Relaxed surfaces of MgHg3Te4 (P-43m)

Miller indices refer to the conventional cell with roughly a = 6.6 Å. A slab's termination, or an adsorbate's site, needn't be the most stable one. Unless it was free, the lattice is the bulk crystal's, which may come from another functional.

A (110) slab (9 Hg, 3 Mg and 12 Te atoms), relaxed in r2SCAN+rVV10 with the first 12 atoms held:
24
Lattice="6.5039 0 0 0 9.1979 0 0 0 28.1168" pbc="T T F"
Te 1.609 4.599 11.734
Te 1.609 0 11.784
Hg 3.252 2.299 11.759
Hg 3.252 6.898 11.759
Mg 0 0 14.058
Te 4.895 2.275 14.058
Hg 0 4.599 14.058
Te 4.895 6.923 14.058
Te 1.609 0 16.333
Hg 3.252 2.299 16.358
Te 1.609 4.599 16.383
Hg 3.252 6.898 16.358
Te 1.29 4.785 7.091
Hg 3.123 3.299 8.167
Te 4.397 6.671 9.156
Mg 6.404 4.634 9.439
Te 5.065 2.115 9.583
Hg 6.159 8.408 10.091
Hg 6.159 8.408 18.026
Te 5.065 2.115 18.534
Mg 6.404 4.634 18.678
Te 4.397 6.671 18.961
Hg 3.123 3.299 19.949
Te 1.29 4.785 21.026

A (110) slab (15 Hg, 5 Mg and 20 Te atoms), relaxed in r2SCAN+rVV10 with the first 16 atoms held:
40
Lattice="6.5039 0 0 0 9.1979 0 0 0 35.0399" pbc="T T F"
Mg 0 0 14.083
Te 4.895 2.275 14.083
Hg 0 4.599 14.083
Te 4.895 6.923 14.083
Te 1.609 0 16.358
Hg 3.252 2.299 16.383
Te 1.609 4.599 16.407
Hg 3.252 6.898 16.383
Hg 0 0 18.682
Te 4.895 2.324 18.682
Mg 0 4.599 18.682
Te 4.895 6.874 18.682
Te 1.609 0 21.006
Hg 3.252 2.299 20.981
Te 1.609 4.599 20.957
Hg 3.252 6.898 20.981
Te 1.533 0 6.917
Te 1.429 4.599 7.002
Hg 2.768 2.319 7.818
Hg 2.768 6.879 7.818
Hg 0.029 0 9.254
Mg 0.003 4.599 9.378
Te 4.91 2.314 9.565
Te 4.91 6.884 9.565
Te 1.528 0 11.743
Te 1.577 4.599 11.723
Hg 3.187 2.272 11.849
Hg 3.187 6.926 11.849
Mg 6.478 0 23.247
Hg 6.456 4.599 23.231
Te 4.85 2.271 23.326
Te 4.85 6.927 23.326
Te 1.64 0 25.487
Te 1.623 4.599 25.541
Hg 3.308 2.306 25.755
Hg 3.308 6.891 25.755
Hg 6.036 0 27.28
Mg 6.012 4.599 27.276
Te 4.75 2.312 28.141
Te 4.75 6.886 28.141
